Relaxed crystal structures

ReSi (Pm-3m), relaxed in r2SCAN:
{"group": "Pm-3m", "cell": {"a": 2.966}, "sites": [["Re", "1a", 0, 0, 0], ["Si", "1b", 0.5, 0.5, 0.5]]}

Ir2BeSi (Fm-3m), relaxed in LDA:
{"group": "Fm-3m", "cell": {"a": 5.697}, "sites": [["Be", "4b", 0.5, 0.5, 0.5], ["Ir", "8c", 0.25, 0.25, 0.25], ["Si", "4a", 0, 0, 0]]}
